Relaxed structures: amorphous SiO2/HfO2 with an oxide layer of 50% Ga and 50% Pr

Each slab has the added oxide between SiO2 below and HfO2 above. Learned potentials melted, quenched and relaxed it. DFT then relaxed only its middle, for up to 12 steps.

A slab (Ga4Hf24O108Pr4Si24), relaxed in r2SCAN:
164
Lattice="10.5 0 0 0 10.5 0 0 0 29" pbc="T T F"
O 7.487 4.775 5.316
O 4.785 4.361 5.425
O 6.222 2.207 5.588
O 9.976 4.324 5.749
O 2.153 3.563 5.785
O 9.567 6.902 5.781
Si 6.265 3.812 5.874
O 1.538 8.068 6.001
O 0.274 1.742 6.075
Si 8.825 5.439 6.079
O 6.051 10.086 6.148
O 8.296 1.01 6.242
O 9.984 9.557 6.17
Si 0.625 3.317 6.319
Si 3.409 4.463 6.308
O 2.889 5.972 6.33
O 4.306 8.141 6.405
Si 10.488 8.053 6.519
Si 6.728 1.001 6.572
Si 9.77 0.587 6.662
Si 2.859 7.511 6.769
Si 5.507 8.925 7.151
O 6.395 3.799 7.494
O 8.242 5.737 7.565
O 6.797 7.999 7.589
O 3.838 4.085 7.842
O 0.604 3.731 7.873
O 6.477 1.127 8.2
O 0.049 7.833 8.171
O 9.853 0.628 8.269
Si 7.15 6.618 8.382
O 2.609 7.785 8.353
Si 5.287 4.387 8.504
O 4.895 9.647 8.469
O 5.663 5.964 8.57
Si 1.238 8.089 9.214
Si 5.884 0.143 9.362
Si 1.047 3.462 9.472
Si 0.05 0.474 9.694
O 7.902 6.795 9.772
O 1.081 9.657 9.764
O 0.784 1.893 9.912
O 5.493 3.871 9.991
O 6.899 9.531 9.995
O 0.032 4.545 10.128
O 2.476 3.768 10.193
O 0.915 7.114 10.472
O 5.442 1.068 10.659
O 9.457 0.204 10.856
Si 0.369 5.717 11.195
Si 8.053 6.477 11.338
Si 5.593 4.607 11.421
Si 6.74 8.904 11.491
O 5.345 8.142 11.649
O 6.913 5.425 11.744
O 4.29 5.571 11.711
O 7.704 1.957 11.947
O 9.442 5.965 11.872
Ga 2.719 4.197 11.988
O 7.902 7.922 11.997
Si 6.06 1.739 12.066
Si 8.554 0.567 12.193
O 2.878 7.801 12.331
O 5.531 3.308 12.359
O 1.326 5.273 12.379
O 7.119 10.194 12.393
Si 4.29 7.175 12.494
Pr 0.994 9.043 12.684
O 9.477 0.244 13.414
O 5.448 1.237 13.472
O 2.977 3.391 13.555
O 4.893 6.767 13.913
O 10.31 7.927 14.031
O 1.862 10.227 14.366
Ga 6.024 10.452 14.641
O 6.993 8.952 14.929
O 4.439 9.51 14.871
Pr 4.878 3.349 15.019
O 7.85 3.579 14.969
Ga 5.696 7.681 15.273
Pr 1.377 3.754 15.377
Pr 9.339 9.276 15.407
Si 3.082 10.307 15.364
O 3.536 1.404 15.649
Ga 8.464 5.229 15.56
O 7.075 1.203 15.668
O 9.865 1.752 15.675
O 10.237 5.418 15.687
O 6.954 6.216 15.665
Si 8.334 2.262 15.765
O 3.335 4.83 15.917
O 2.793 9.88 16.929
O 5.112 7.557 17.061
O 0.372 9.807 17.21
O 1.6 7.302 17.305
O 5.169 2.46 17.439
O 8.34 2.486 17.417
O 8.711 7.619 17.39
O 1.574 2.056 17.532
O 8.467 5.077 17.533
O 1.441 4.796 17.605
Hf 3.292 6.095 17.609
O 5.228 10.397 17.599
O 8.417 10.423 17.625
O 5.214 5.122 17.665
Hf 10.227 1.095 17.798
Hf 3.512 1.177 17.779
Hf 10.38 6.305 17.784
Hf 6.825 6.412 17.805
Hf 6.773 1.111 18.025
Hf 1.633 8.944 18.649
O 3.397 7.779 18.989
Hf 5.015 8.964 19.013
Hf 1.564 3.548 19.145
Hf 5.098 3.759 19.111
Hf 8.524 3.794 19.132
O 6.798 7.918 19.135
Hf 8.706 8.972 19.051
O 10.217 2.605 19.232
O 10.452 7.839 19.206
O 3.379 2.579 19.294
O 6.819 2.607 19.422
O 3.278 5.086 19.422
O 3.252 10.35 19.416
O 10.227 5.142 19.5
O 6.874 5.173 19.54
O 10.289 10.429 19.535
O 6.807 10.376 19.598
O 1.555 3.982 21.18
O 5.057 3.978 21.178
O 8.552 3.98 21.177
O 1.559 9.231 21.184
O 5.053 9.23 21.177
O 8.554 9.229 21.18
O 1.555 1.259 21.376
O 5.053 1.258 21.377
O 8.554 1.256 21.374
O 1.555 6.51 21.374
O 5.055 6.507 21.372
O 8.555 6.508 21.374
Hf 3.304 0.144 21.666
Hf 6.802 0.145 21.662
Hf 10.304 0.146 21.665
Hf 3.305 5.395 21.66
Hf 6.804 5.395 21.661
Hf 10.304 5.396 21.662
Hf 1.554 2.732 22.764
Hf 5.054 2.732 22.765
Hf 8.553 2.733 22.762
Hf 1.556 7.98 22.766
Hf 5.055 7.981 22.762
Hf 8.555 7.981 22.765
O 3.306 4.027 23.136
O 6.804 4.029 23.138
O 10.302 4.029 23.135
O 3.308 9.276 23.142
O 6.802 9.278 23.137
O 10.304 9.277 23.14
O 3.303 1.585 23.191
O 6.805 1.587 23.187
O 10.304 1.587 23.189
O 3.306 6.834 23.187
O 6.805 6.836 23.186
O 10.306 6.836 23.188

A slab (Ga4Hf24O108Pr4Si24), relaxed in r2SCAN:
164
Lattice="10.5 0 0 0 10.5 0 0 0 29" pbc="T T F"
O 8.751 1.072 5.273
O 0.899 1.515 5.39
O 9.747 3.645 5.481
O 7.981 8.925 5.551
O 6.188 0.344 5.751
O 3.649 1.097 5.805
O 9.071 6.394 5.757
Si 9.928 2.061 5.861
Si 7.746 10.481 5.99
O 7.373 4.471 6.129
Si 8.949 4.845 6.262
Si 2.13 1.106 6.388
Si 8.864 7.868 6.432
O 10.311 8.581 6.511
Si 5.07 1.144 6.603
O 5.533 2.681 6.769
O 1.906 10.106 6.965
Si 6.373 3.944 7.28
O 9.815 1.931 7.49
O 2.064 2.247 7.522
O 8.029 0.079 7.596
O 5.334 5.141 7.621
Si 0.784 9.171 7.648
O 9.45 4.824 7.819
O 8.181 7.773 7.917
O 4.922 0.519 8.103
O 1.421 7.861 8.334
Si 9.256 0.728 8.429
O 7.304 3.575 8.573
O 10.433 10.126 8.66
O 3.167 4.187 8.77
Si 4.35 5.271 8.889
Si 2.384 2.801 8.985
O 3.718 6.763 8.969
Si 8.503 4.549 9.103
Si 2.676 7.912 9.335
O 3.249 9.443 9.334
Si 4.218 0.242 9.476
Si 7.786 7.496 9.463
O 7.845 5.909 9.658
O 3.348 1.573 9.783
O 8.758 1.097 9.945
O 6.307 8.08 9.865
O 1.169 2.668 9.973
O 9.413 3.865 10.184
O 5.204 5.018 10.229
O 8.78 8.208 10.532
O 5.22 10.366 10.684
O 2.054 7.798 10.81
Si 5.732 8.885 11.161
Pr 1.577 0.875 11.503
Si 8.869 1.164 11.58
Si 10.187 3.867 11.595
O 1.129 4.632 11.745
Si 5.277 4.78 11.841
O 4.474 8.113 11.838
O 10.096 2.201 11.994
Si 8.543 8.702 12.076
O 9.36 10.169 12.102
O 5.679 3.237 12.163
Si 2.874 8.044 12.182
O 6.928 9.128 12.239
O 3.696 4.78 12.261
O 7.591 1.601 12.414
O 6.372 5.718 12.543
O 9.233 4.664 12.568
Si 2.234 5.176 12.784
O 2.525 2.085 12.887
O 2.383 9.39 12.907
O 2.441 6.781 13.06
O 8.819 7.596 13.181
Si 6.622 2.592 13.297
Hf 8.05 5.689 13.796
O 5.743 1.68 14.305
O 7.33 3.657 14.282
O 1.848 4.777 14.318
Pr 3.414 2.526 14.757
Ga 2.411 9.432 14.831
O 4.326 4.846 15.005
O 0.838 10.337 15.129
O 4.008 10.197 15.187
O 9.325 4.854 15.327
O 6.909 6.529 15.271
Pr 6.281 10.179 15.255
O 8.652 0.525 15.517
Ga 2.946 5.998 15.566
O 2.101 7.751 15.59
Ga 0.534 4.458 15.774
O 1.339 2.74 15.856
Ga 5.699 5.446 16.08
Si 10.057 10.445 16.08
Pr 8.295 2.917 16.492
O 1.641 5.631 16.879
O 9.873 8.975 16.873
O 4.162 6.26 17.106
O 6.224 3.986 17.179
O 6.345 1.235 17.33
O 10.371 0.972 17.377
O 6.585 9.052 17.379
O 10.276 3.725 17.54
Hf 1.201 7.689 17.532
O 3.229 3.63 17.554
O 3.199 1.14 17.733
O 9.937 6.585 17.705
O 6.646 6.552 17.811
O 3.106 8.615 17.831
Hf 1.472 2.526 17.876
Hf 8.3 7.734 17.903
Hf 4.864 2.545 18.049
Hf 4.971 7.884 18.099
Hf 6.667 0.071 19.043
O 8.308 4.059 19.002
Hf 3.1 5.179 18.981
O 1.069 9.232 18.987
Hf 10.107 5.072 19.08
Hf 2.956 10.217 19.12
Hf 10.013 0.027 19.182
Hf 6.667 5.086 19.186
O 8.394 9.244 19.191
O 1.444 4.005 19.364
O 4.888 4.059 19.417
O 1.53 6.588 19.366
O 4.912 9.437 19.385
O 8.343 1.245 19.542
O 1.303 1.229 19.571
O 5.08 1.404 19.634
O 4.753 6.614 19.621
O 8.358 6.561 19.625
O 3.124 0.154 21.226
O 6.628 0.153 21.226
O 10.123 0.159 21.228
O 3.122 5.402 21.23
O 6.623 5.403 21.228
O 10.13 5.41 21.233
O 3.125 2.68 21.422
O 6.627 2.679 21.422
O 10.125 2.687 21.419
O 3.125 7.929 21.424
O 6.627 7.929 21.423
O 10.127 7.935 21.422
Hf 1.373 1.568 21.708
Hf 4.875 1.566 21.709
Hf 8.377 1.567 21.711
Hf 1.375 6.816 21.716
Hf 4.875 6.816 21.713
Hf 8.377 6.818 21.712
Hf 3.124 4.151 22.813
Hf 6.626 4.151 22.811
Hf 10.126 4.153 22.814
Hf 3.126 9.403 22.81
Hf 6.627 9.402 22.811
Hf 10.126 9.405 22.812
O 1.374 0.197 23.18
O 4.875 0.195 23.182
O 8.374 0.196 23.186
O 1.373 3.003 23.237
O 4.876 3.003 23.236
O 8.377 3.004 23.239
O 1.376 5.446 23.193
O 4.874 5.444 23.186
O 8.373 5.445 23.183
O 1.376 8.256 23.24
O 4.876 8.254 23.236
O 8.377 8.254 23.239

A slab (Ga4Hf24O108Pr4Si24), relaxed in r2SCAN:
164
Lattice="10.5 0 0 0 10.5 0 0 0 30" pbc="T T F"
O 8.5 3.417 5.332
O 6.526 1.433 5.85
Si 7.221 2.867 6.251
O 3.839 0.305 6.42
O 5.876 3.805 6.464
Si 9.366 3.855 6.721
Si 5.399 0.698 6.816
O 0.466 3.497 6.941
O 9.153 5.465 6.873
O 6.089 9.77 7.084
O 1.533 9.385 7.271
Si 2.679 0.043 7.567
O 8.234 2.994 7.603
O 3.312 3.668 7.564
O 7.688 7.738 7.662
O 1.906 1.447 7.799
Si 4.943 3.433 7.775
Si 1.785 3.06 7.866
O 5.182 1.82 8.007
Si 8.811 6.591 7.994
O 10.291 7.312 8.187
Si 6.584 8.789 8.251
Si 1.046 8.331 8.45
O 2.461 7.602 8.893
O 5.242 8.067 8.874
O 3.459 9.999 8.913
O 5.672 4.279 8.954
O 8.081 5.749 9.192
O 7.314 9.8 9.3
O 1.367 3.552 9.363
Si 3.756 8.474 9.445
O 0.505 9.265 9.664
Si 6.776 5.024 9.904
O 5.276 0.613 10.521
Si 6.794 0.032 10.663
Si 0.979 3.213 10.875
O 9.886 3.317 10.873
O 7.416 3.97 10.929
O 5.971 6.069 10.88
O 3.715 8.534 11.064
Si 0.333 8.73 11.191
O 7.705 1.198 11.259
O 1.621 1.822 11.441
O 9.281 8.254 11.451
Si 8.749 3.959 11.816
O 6.527 9.39 11.834
Ga 4.716 9.93 11.754
O 1.439 4.383 11.89
O 0.838 7.271 11.941
O 9.915 0.753 12.124
O 3.598 5.815 12.118
O 1.334 9.686 12.091
O 9.159 5.503 12.248
Si 5.248 5.98 12.331
Si 0.955 0.753 12.482
Si 9.731 6.999 12.495
Si 8.482 1.27 12.688
Si 2.599 4.781 12.898
O 8.589 2.903 13.057
O 5.726 4.633 13.12
O 5.304 7.309 13.225
O 3.391 3.499 13.42
Pr 2.877 7.96 13.428
O 4.116 10.162 13.46
O 5.454 2.021 13.807
O 8.057 0.322 13.869
O 9.431 7.572 13.944
O 1.236 0.902 14.024
Si 4.915 3.537 14.033
Pr 7.109 8.741 14.149
O 2.076 5.662 14.17
Si 4.725 0.757 14.564
O 5.861 10.432 15.374
O 3.565 1.324 15.481
O 4.841 4.038 15.55
O 2.183 8.235 15.611
Ga 1.424 5.055 15.807
Hf 1.613 1.392 15.917
O 10.165 5.513 15.959
O 5.154 7.737 16.102
O 1.225 3.297 16.178
Pr 10.214 7.742 16.321
O 7.933 7.949 16.252
O 10.074 1.052 16.686
O 7.058 2.326 16.757
Pr 9.207 3.52 16.861
O 7.26 5.083 16.938
Ga 6.547 0.586 16.975
Ga 5.929 3.764 16.967
Hf 3.431 7.648 17.074
O 2.069 6.075 17.244
Hf 6.585 6.949 17.29
O 2.046 0.358 17.49
O 8.004 10.35 17.942
O 4.71 6.176 18.035
Si 9.459 0.553 18.132
O 5.389 10.318 18.138
O 10.431 7.252 18.632
O 5.28 3.632 18.688
O 10.283 4.317 18.837
O 2.99 8.615 18.784
O 9.242 1.969 18.931
O 10.391 10.003 18.976
Hf 1.201 5.652 19.136
O 6.758 7.964 19.052
O 3.091 4.659 19.339
Hf 2.065 0.126 19.389
Si 4.758 5.185 19.405
Hf 6.402 10.001 19.743
O 6.498 5.333 19.791
O 3.617 1.255 19.934
O 6.803 1.368 20.16
O 1.185 1.782 20.215
Hf 10.108 3.051 20.421
Hf 10.094 8.263 20.386
Hf 6.568 3.224 20.453
Hf 2.94 2.962 20.558
O 4.546 6.465 20.568
O 1.467 6.893 20.648
Hf 3.238 7.911 20.666
O 8.838 6.692 20.769
Hf 6.98 7.033 20.801
O 8.241 9.25 20.918
O 1.234 4.204 21.009
O 4.893 9.266 20.984
O 1.461 9.389 20.997
O 4.76 3.934 21.074
O 8.357 3.858 21.057
O 3.093 2.886 22.669
O 6.59 2.89 22.671
O 10.096 2.894 22.667
O 3.095 8.138 22.66
O 6.595 8.142 22.664
O 10.094 8.143 22.668
O 3.096 0.165 22.862
O 6.597 0.169 22.857
O 10.096 0.17 22.854
O 3.094 5.412 22.856
O 6.596 5.417 22.859
O 10.093 5.421 22.865
Hf 4.844 4.297 23.15
Hf 1.345 9.552 23.146
Hf 4.846 9.551 23.146
Hf 8.346 9.553 23.147
Hf 1.341 4.302 23.151
Hf 8.345 4.304 23.152
Hf 10.096 1.637 24.249
Hf 3.096 6.885 24.244
Hf 6.596 6.888 24.247
Hf 3.095 1.635 24.253
Hf 6.596 1.635 24.252
Hf 10.095 6.891 24.253
O 1.341 2.929 24.625
O 4.841 2.93 24.629
O 8.347 2.929 24.622
O 1.347 8.181 24.619
O 4.844 8.18 24.618
O 8.344 8.182 24.62
O 1.344 0.487 24.675
O 4.848 0.488 24.674
O 8.346 0.487 24.675
O 1.347 5.74 24.676
O 4.845 5.739 24.67
O 8.343 5.74 24.681

A slab (Ga4Hf24O108Pr4Si24), relaxed in r2SCAN:
164
Lattice="10.5 0 0 0 10.5 0 0 0 29" pbc="T T F"
O 1.021 2.878 5.333
O 8.848 3.365 5.313
O 9.662 0.844 5.463
O 3.728 3.622 5.498
O 1.872 5.429 5.52
O 8.555 5.945 5.542
O 8.934 8.699 5.46
O 5.6 1.878 5.801
O 6.349 4.383 5.795
Si 10.038 2.383 5.853
Si 2.183 3.877 5.928
Si 7.954 4.515 6.059
O 3.03 7.819 6.147
Si 5.149 3.364 6.247
Si 8.817 10.15 6.195
Si 9.135 7.288 6.262
O 4.617 9.996 6.315
O 7.244 10.468 6.312
O 0.26 7.228 6.439
Si 1.817 6.752 6.475
Si 5.798 0.552 6.691
Si 4.233 8.568 6.982
O 5.679 7.827 7.177
O 10.024 2.492 7.481
O 2.139 3.711 7.549
O 8.223 7.359 7.621
O 8.171 4.303 7.674
O 9.385 9.998 7.696
O 4.959 3.397 7.874
O 2.187 6.271 7.986
O 5.723 0.973 8.274
Si 6.803 7.678 8.346
Si 9.48 3.697 8.422
O 0.044 4.913 8.525
O 3.749 8.803 8.496
O 1.15 9.013 8.494
Si 1.66 4.864 8.582
Si 5.574 2.39 9.043
Si 10.202 9.527 8.977
O 6.982 9.027 9.239
O 6.363 6.54 9.415
Si 2.476 8.977 9.441
O 7.061 2.496 9.697
O 10.386 0.473 9.772
O 9.392 3.278 10.013
O 9.417 8.582 10.022
O 2.211 4.674 10.078
O 2.485 10.434 10.143
O 4.569 2.538 10.289
O 2.315 7.827 10.559
Si 7.923 8.955 10.572
Ga 8.197 1.506 10.67
O 1.55 2.268 10.706
Si 1.202 0.715 10.756
Si 6.111 6.878 10.992
O 4.798 7.755 11.244
Si 1.927 3.703 11.343
O 7.87 10.354 11.362
O 7.403 7.748 11.511
Si 9.523 3.58 11.673
O 5.97 5.521 11.802
Si 4.538 2.546 11.921
Si 3.292 7.574 11.851
O 0.497 4.14 12.052
O 0.725 0.137 12.154
O 9.07 2.103 12.173
O 8.361 4.573 12.212
O 3.246 3.527 12.281
O 4.294 1.079 12.432
O 5.96 3.121 12.549
Si 6.799 4.511 12.744
O 3.01 6.274 12.678
O 3.095 8.905 12.809
Ga 1.473 9.617 13.419
Ga 4.135 10.348 13.725
Pr 8.509 0.07 14.236
O 6.789 5.073 14.252
O 5.689 9.961 14.447
O 2.545 0.046 14.629
O 0.123 9.365 14.587
Pr 3.803 5.636 14.798
O 7.824 8.314 15.049
O 10.232 1.517 15.273
O 8.016 2.84 15.399
Pr 8.791 6.282 15.417
O 4.911 3.708 15.862
Ga 6.671 3.99 15.909
O 2.321 4.257 15.886
O 10.171 4.232 15.998
O 2.156 6.786 16.046
O 4.867 7.456 15.956
Hf 1.055 0.109 16.104
Si 9.506 2.769 16.069
Hf 6.268 8.966 16.097
O 7.446 0.312 16.207
O 2.357 1.541 16.829
O 7.456 5.299 16.959
Hf 3.366 3.37 17.278
Hf 1.12 5.401 17.255
O 10.08 9.868 17.289
O 2.223 9.331 17.387
O 9.8 6.322 17.502
Hf 3.386 7.553 17.505
O 9.434 2.15 17.616
O 3.977 5.46 17.746
O 4.782 9.312 17.761
O 4.689 1.879 17.887
Hf 8.371 0.213 18.002
O 7.38 8.906 17.955
Hf 3.299 0.37 18.278
O 1.513 3.701 18.384
O 1.776 6.837 18.578
Hf 8.421 5.645 18.96
Pr 0.436 8.671 19.148
O 6.693 4.056 19.184
O 6.824 0.526 19.316
O 1.63 0.811 19.269
O 6.716 6.827 19.299
Hf 0.199 2.279 19.352
Hf 5.178 5.51 19.384
Hf 5.92 8.937 19.419
Hf 5.782 2.263 19.516
O 4.295 7.492 19.632
O 9.496 0.538 19.75
O 4.212 3.711 19.83
O 9.418 3.957 19.767
O 4.371 0.276 19.944
O 9.268 7.242 19.874
O 0.154 2.111 21.474
O 5.406 2.114 21.494
O 0.154 5.606 21.478
O 5.404 5.612 21.493
O 0.154 9.112 21.476
O 5.407 9.108 21.492
O 2.878 2.11 21.681
O 8.125 2.107 21.678
O 2.88 5.606 21.683
O 8.125 5.609 21.671
O 2.881 9.111 21.683
O 8.126 9.107 21.668
Hf 3.995 0.361 21.975
Hf 9.243 0.357 21.955
Hf 3.996 3.858 21.979
Hf 9.243 3.858 21.956
Hf 3.997 7.359 21.976
Hf 9.245 7.358 21.956
Hf 1.402 2.108 23.064
Hf 6.661 2.106 23.075
Hf 1.406 5.605 23.066
Hf 6.662 5.607 23.073
Hf 1.405 9.109 23.064
Hf 6.663 9.105 23.071
O 0.11 0.363 23.429
O 5.366 0.361 23.447
O 0.111 3.857 23.431
O 0.112 7.359 23.43
O 2.551 0.358 23.497
O 7.809 0.352 23.489
O 2.553 3.855 23.5
O 5.367 3.862 23.453
O 7.81 3.859 23.489
O 2.552 7.358 23.493
O 5.366 7.359 23.452
O 7.81 7.358 23.487

A slab (Ga4Hf24O108Pr4Si24), relaxed in r2SCAN:
164
Lattice="10.5 0 0 0 10.5 0 0 0 29" pbc="T T F"
O 0.058 4.29 5.13
O 0.013 8.662 5.122
O 9.067 2.102 5.238
O 8.322 10.027 5.2
O 1.52 6.485 5.372
O 8.272 7.332 5.395
O 6.614 1.457 5.519
O 2.605 4.09 5.495
O 2.578 8.879 5.461
O 8.034 4.657 5.592
Si 9.26 3.594 5.799
Si 1.286 8.006 5.85
Si 9.034 8.709 5.771
Si 8.101 0.973 5.874
Si 1.323 4.971 5.869
O 4.821 10.1 5.885
O 4.25 2.17 5.979
O 4.728 7.453 6.016
O 4.949 4.838 6.317
Si 3.943 8.838 6.312
Si 5.319 1.043 6.375
Si 3.852 3.66 6.407
Si 8.076 6.075 6.399
Si 5.199 6.271 7.022
O 6.773 6.34 7.283
O 9.481 3.463 7.416
O 9.126 8.83 7.396
O 8.233 0.871 7.497
O 1.112 4.947 7.497
O 9.29 6.03 7.48
O 1.049 8.034 7.462
O 3.565 8.89 7.891
O 5.707 0.946 7.965
O 3.523 3.583 7.967
Si 10.117 4.784 8.12
Si 10.39 8.672 8.398
O 4.507 6.543 8.469
Si 7.152 0.854 8.716
O 1.491 1.993 8.744
O 0.377 10.132 8.902
Si 4.151 7.979 9.129
Si 2.913 2.685 9.166
O 7.528 10.019 9.51
Si 0.728 0.94 9.717
O 7.143 2.15 9.684
O 9.714 5.136 9.694
O 10.26 7.755 9.7
O 3.755 1.406 9.787
O 7.743 7.326 9.822
O 5.459 8.602 9.831
Si 9.191 6.675 10.249
Si 7.004 8.712 10.321
O 2.744 3.733 10.39
O 3.119 7.799 10.364
O 10.005 1.503 10.66
O 1.679 0.797 11.109
Si 6.374 2.309 11.097
O 5.321 3.557 11.07
Si 3.824 0.858 11.355
O 5.528 0.949 11.507
Si 3.77 3.616 11.646
O 9.137 6.538 11.831
Si 3.314 8.218 11.926
O 7.25 9.015 11.88
O 3.655 9.844 11.956
Si 0.434 1.488 12.062
O 3.481 2.146 12.346
O 7.442 2.502 12.27
O 0.539 3.039 12.506
O 3.638 4.872 12.604
Pr 8.729 4.387 12.665
O 1.88 8.004 12.657
O 4.425 7.458 12.853
O 0.095 0.567 13.281
Ga 5.136 5.696 13.277
O 6.924 5.772 13.267
O 0.603 5.66 13.375
Pr 7.992 7.875 13.681
Pr 6.696 0.538 13.8
Si 1.19 7.092 13.828
Ga 0.873 3.985 14.06
O 0.04 8.066 14.476
O 6.052 9.006 14.589
O 8.585 10.004 14.623
O 9.668 3.922 14.777
O 5.049 4.511 14.847
O 2.405 6.743 14.869
O 2.121 10.338 15.039
Hf 10.471 10.099 15.094
O 4.512 1.489 15.208
O 7.437 2.296 15.231
O 2.23 3.562 15.176
Pr 3.915 8.753 15.199
Hf 2.588 1.558 15.82
Hf 3.418 5.203 15.819
O 0.343 1.565 16.133
Hf 5.724 2.916 16.153
O 4.599 6.79 16.31
Hf 8.972 3.006 16.432
O 10.269 9.719 17.168
O 4.252 3.947 17.262
O 7.224 3.616 17.397
O 2.109 8.427 17.444
O 2.26 5.602 17.515
O 5.633 1.492 17.616
O 4.83 9.085 17.623
O 2.701 0.983 17.726
O 9.581 4.579 17.67
Ga 5.669 7.451 17.672
O 8.939 1.603 17.968
O 7.25 6.794 18.018
Hf 0.425 1.131 18.264
Ga 3.006 7.177 18.328
O 0.857 3.002 18.473
Hf 0.455 8.484 18.522
Hf 4.473 0.144 18.74
Hf 0.826 4.964 18.742
O 10.009 6.716 18.788
Hf 7.208 1.978 18.99
Hf 8.345 5.566 18.997
O 4.593 6.58 18.961
Hf 4.282 4.556 19.203
O 6.266 0.202 19.588
O 0.89 10.091 19.576
O 5.446 3.118 19.664
O 1.819 6.973 19.762
O 7.781 3.816 19.931
O 2.519 4.204 19.881
O 3.549 9.996 20.525
O 8.28 1.284 20.696
O 0.481 1.68 20.886
O 0.197 4.936 20.868
O 8.403 5.999 21.1
O 4.986 5.213 21.216
O 8.575 8.83 21.156
O 5.891 8.587 21.297
Hf 1.78 0.036 21.497
Hf 1.494 3.382 21.462
Hf 6.478 3.695 21.483
O 5.783 1.773 21.638
Hf 6.92 10.433 21.565
Hf 1.386 6.643 21.719
O 0.928 8.612 21.834
O 2.807 1.932 21.989
Hf 7.058 7.116 22.245
Hf 9.477 1.618 22.407
O 8.111 3.113 22.529
O 2.422 4.838 22.468
Hf 9.266 4.926 22.625
Hf 4.266 8.753 22.7
O 6.988 5.189 22.931
O 2.969 7.166 22.926
Hf 9.65 8.896 22.866
O 0.298 0.168 23.018
Hf 4.276 5.426 23.031
O 8.3 0.074 23.073
Hf 4.393 1.523 23.07
O 0.074 3.306 23.05
O 10.349 6.586 23.111
O 3.071 10.315 23.23
O 5.584 10.334 23.191
O 4.723 3.473 23.545
O 5.354 7.139 23.464
O 8.117 7.874 23.638

A slab (Ga4Hf24O108Pr4Si24), relaxed in r2SCAN:
164
Lattice="10.5 0 0 0 10.5 0 0 0 29" pbc="T T F"
O 4.976 3.59 5.383
O 7.311 4.863 5.434
O 5.118 6.359 5.443
O 6.064 8.851 5.495
O 5.819 0.955 5.584
O 8.28 0.032 5.715
O 8.697 2.614 5.689
O 0.345 1.408 5.761
O 3.318 1.573 5.861
Si 5.746 4.946 5.899
Si 4.845 2.131 6.135
O 3.46 8.271 6.098
Si 6.719 10.214 6.12
Si 8.514 4.124 6.246
O 9.864 5.05 6.192
Si 5.002 7.804 6.173
Si 9.296 1.217 6.265
Si 1.825 1.175 6.439
O 1.703 10.051 6.444
O 1.164 7.209 6.65
Si 2.095 8.552 6.925
Si 0.31 5.913 7.224
O 5.679 4.941 7.532
O 5.481 2.404 7.645
O 1.847 2.175 7.727
O 7.958 3.794 7.743
O 5.318 7.782 7.772
O 6.62 9.999 7.757
O 9.252 0.925 7.894
O 1.253 4.799 7.956
Si 6.4 3.652 8.216
O 9.771 6.56 8.249
O 2.117 8.838 8.523
Si 1.799 3.466 8.705
Si 5.643 9.071 8.706
O 8.858 8.914 8.923
O 4.357 10.012 9.024
Si 9.079 0.023 9.229
O 3.134 3.975 9.516
Si 9.361 7.462 9.505
Si 2.829 9.822 9.598
O 2.433 0.866 9.761
O 6.482 3.593 9.787
O 0.796 2.859 9.882
O 10.44 0.258 10.095
O 6.317 8.609 10.067
O 7.914 0.605 10.199
O 8.259 6.601 10.332
Si 1.064 1.362 10.484
O 0.148 7.65 10.456
O 2.217 9.226 10.988
Si 3.479 4.413 11.061
O 4.149 5.903 11.229
Si 6.261 3.552 11.357
O 4.679 3.456 11.618
Si 1.146 8.173 11.59
Si 6.048 8.691 11.66
Si 7.654 0.761 11.802
Si 7.807 6.267 11.86
O 4.476 8.435 11.903
O 6.906 2.232 12.046
O 2.187 4.289 12.012
O 7.077 4.805 12.003
O 1.336 1.342 12.085
O 2.098 7.009 12.18
O 6.572 10.108 12.198
Si 3.739 7.054 12.321
O 6.811 7.449 12.339
O 8.914 0.876 12.758
O 9.037 6.303 12.882
O 0.318 8.657 12.895
Ga 1.881 2.8 13.069
O 3.898 6.832 13.902
Ga 9.508 7.7 13.943
O 0.321 2.91 14.074
Pr 0.361 0.214 14.182
O 3.219 3.147 14.238
Pr 8.155 2.747 14.293
Pr 2.089 5.393 14.568
O 3.812 10.095 14.644
O 9.029 9.22 14.747
O 6.739 0.973 15.076
O 10.238 6.547 15.235
Pr 4.497 1.638 15.434
O 6.487 3.813 15.461
O 5.88 7.888 15.51
Hf 3.896 8.409 15.55
O 9.36 1.258 15.736
Ga 7.997 10.375 15.799
O 1.573 1.286 16.012
Ga 0.353 2.737 15.997
O 9.344 4.089 15.98
O 2.503 6.946 16.177
Si 9.404 5.658 16.317
O 1.582 4.157 16.432
O 1.962 9.313 16.499
O 7.928 6.131 16.824
Hf 6.559 4.237 17.319
Hf 6.46 7.744 17.315
O 7.67 9.372 17.328
O 5.297 2.661 17.548
O 4.687 8.876 17.482
O 5.392 5.849 17.699
O 10.328 5.939 17.69
Hf 1.306 7.78 17.694
O 10.304 9.306 17.739
Hf 1.314 0.329 17.808
O 0.3 2.439 17.962
Hf 1.338 4.398 18.361
O 3.142 0.895 18.479
O 8.132 4.017 18.683
O 2.316 6.204 18.704
O 2.176 9.039 19.005
O 8.098 0.801 19.09
O 2.99 3.799 19.178
O 7.817 7.597 19.186
Hf 8.933 9.466 19.157
Hf 4.394 2.313 19.272
Hf 9.269 2.318 19.322
Hf 4.172 5.742 19.332
Hf 4.062 9.485 19.285
Hf 9.035 6.044 19.388
O 0.071 0.575 19.733
O 10.386 7.511 19.745
O 5.271 0.558 19.843
O 5.402 4.133 19.817
O 10.445 4.236 19.845
O 4.951 7.609 19.771
O 4.037 2.358 21.436
O 9.288 2.353 21.435
O 4.039 5.85 21.43
O 9.286 5.855 21.43
O 4.037 9.367 21.428
O 9.285 9.366 21.427
O 1.312 2.356 21.634
O 6.562 2.352 21.624
O 6.561 5.848 21.631
O 1.309 5.853 21.628
O 1.31 9.357 21.624
O 6.559 9.352 21.628
Hf 0.194 0.606 21.919
Hf 5.443 0.603 21.916
Hf 0.196 4.102 21.922
Hf 5.444 4.099 21.922
Hf 0.197 7.605 21.915
Hf 5.449 7.601 21.918
Hf 8.027 2.35 23.017
Hf 2.78 2.354 23.022
Hf 8.032 5.849 23.016
Hf 2.782 5.853 23.013
Hf 2.781 9.357 23.012
Hf 8.032 9.354 23.013
O 1.628 0.603 23.445
O 4.07 0.606 23.39
O 6.876 0.603 23.442
O 9.319 0.602 23.392
O 1.631 4.107 23.448
O 4.072 4.104 23.394
O 6.88 4.098 23.446
O 9.319 4.104 23.39
O 1.635 7.605 23.436
O 4.073 7.606 23.383
O 6.885 7.601 23.442
O 9.324 7.607 23.384
